Relaxed crystal structures

LiBiF4 (I41/a), relaxed in HSE06:
{"group": "I4_1/a", "origin": 1, "cell": {"a": 5.289, "c": 11.249}, "sites": [["Li", "4a", 0, 0, 0], ["Bi", "4b", 0, 0, 0.5], ["F", "16f", 0.2764, 0.1589, 0.0795]]}

Rb2NaBiF6 (Fm-3m), relaxed in HSE06:
{"group": "Fm-3m", "cell": {"a": 9.075}, "sites": [["Bi", "4a", 0, 0, 0], ["Na", "4b", 0.5, 0.5, 0.5], ["Rb", "8c", 0.25, 0.25, 0.25], ["F", "24e", 0.2477, 0, 0]]}

K3BiF6 (R3), relaxed in HSE06:
{"group": "R3", "cell": {"a": 6.562, "c": 16.438}, "sites": [["Bi", "3a", 0, 0, 0], ["K", "3a", 0, 0, 0.5047], ["K", "3a", 0, 0, 0.2855], ["K", "3a", 0, 0, 0.7775], ["F", "9b", 0.0515, 0.3396, 0.0616], ["F", "9b", 0.9758, 0.7324, 0.9118]]}

NaSrBiF6 (P3), relaxed in HSE06:
{"group": "P3", "cell": {"a": 6.176, "c": 3.833}, "sites": [["Bi", "1a", 0, 0, 0], ["Sr", "1c", "2/3", "1/3", 0.4288], ["Na", "1b", "1/3", "2/3", 0.6866], ["F", "3d", 0.6465, 0.0481, -0.0704], ["F", "3d", 0.7245, 0.7634, 0.4229]]}

NaBaBiF6 (P3), relaxed in HSE06:
{"group": "P3", "cell": {"a": 6.303, "c": 4.078}, "sites": [["Bi", "1a", 0, 0, 0], ["Ba", "1c", "2/3", "1/3", 0.3976], ["Na", "1b", "1/3", "2/3", 0.6731], ["F", "3d", 0.6522, 0.0407, 0.8951], ["F", "3d", 0.7232, 0.7765, 0.3765]]}

RbBaBiF6 (P3), relaxed in HSE06:
{"group": "P3", "cell": {"a": 6.676, "c": 4.107}, "sites": [["Bi", "1a", 0, 0, 0], ["Ba", "1c", "2/3", "1/3", 0.3877], ["Rb", "1b", "1/3", "2/3", 0.8033], ["F", "3d", 0.7082, 0.0956, 0.8895], ["F", "3d", 0.7259, 0.7838, 0.3469]]}

KBaBiF6 (P3), relaxed in HSE06:
{"group": "P3", "cell": {"a": 6.576, "c": 4.089}, "sites": [["Bi", "1a", 0, 0, 0], ["Ba", "1c", "2/3", "1/3", 0.3906], ["K", "1b", "1/3", "2/3", 0.7252], ["F", "3d", 0.6873, 0.0744, 0.8942], ["F", "3d", 0.729, 0.7781, 0.3572]]}

KCaBiF6 (P-6), relaxed in HSE06:
{"group": "P-6", "cell": {"a": 6.391, "c": 3.576}, "sites": [["K", "1a", 0, 0, 0], ["Ca", "1d", "1/3", "2/3", 0.5], ["Bi", "1e", "2/3", "1/3", 0], ["F", "3j", 0.0777, 0.4306, 0], ["F", "3k", 0.3873, 0.2846, 0.5]]}

KSrBiF6 (P3), relaxed in HSE06:
{"group": "P3", "cell": {"a": 6.465, "c": 3.83}, "sites": [["Bi", "1a", 0, 0, 0], ["Sr", "1c", "2/3", "1/3", 0.4144], ["K", "1b", "1/3", "2/3", 0.8057], ["F", "3d", 0.6863, 0.0864, 0.9171], ["F", "3d", 0.7242, 0.7703, 0.39]]}

KSrBiF6 (Imm2), relaxed in HSE06:
{"group": "Imm2", "cell": {"a": 4.107, "b": 5.961, "c": 12.176}, "sites": [["Bi", "2a", 0, 0, 0], ["Sr", "2a", 0, 0, 0.3296], ["K", "2a", 0, 0, 0.6654], ["F", "4d", 0, 0.2185, 0.1517], ["F", "4d", 0, 0.2807, 0.4908], ["F", "4d", 0, 0.2592, 0.8454]]}

KSrBiF6 (P-6), relaxed in HSE06:
{"group": "P-6", "cell": {"a": 6.469, "c": 3.704}, "sites": [["K", "1a", 0, 0, 0], ["Sr", "1c", "1/3", "2/3", 0], ["Bi", "1f", "2/3", "1/3", 0.5], ["F", "3j", 0.4265, 0.0942, 0], ["F", "3k", 0.0632, 0.6865, 0.5]]}
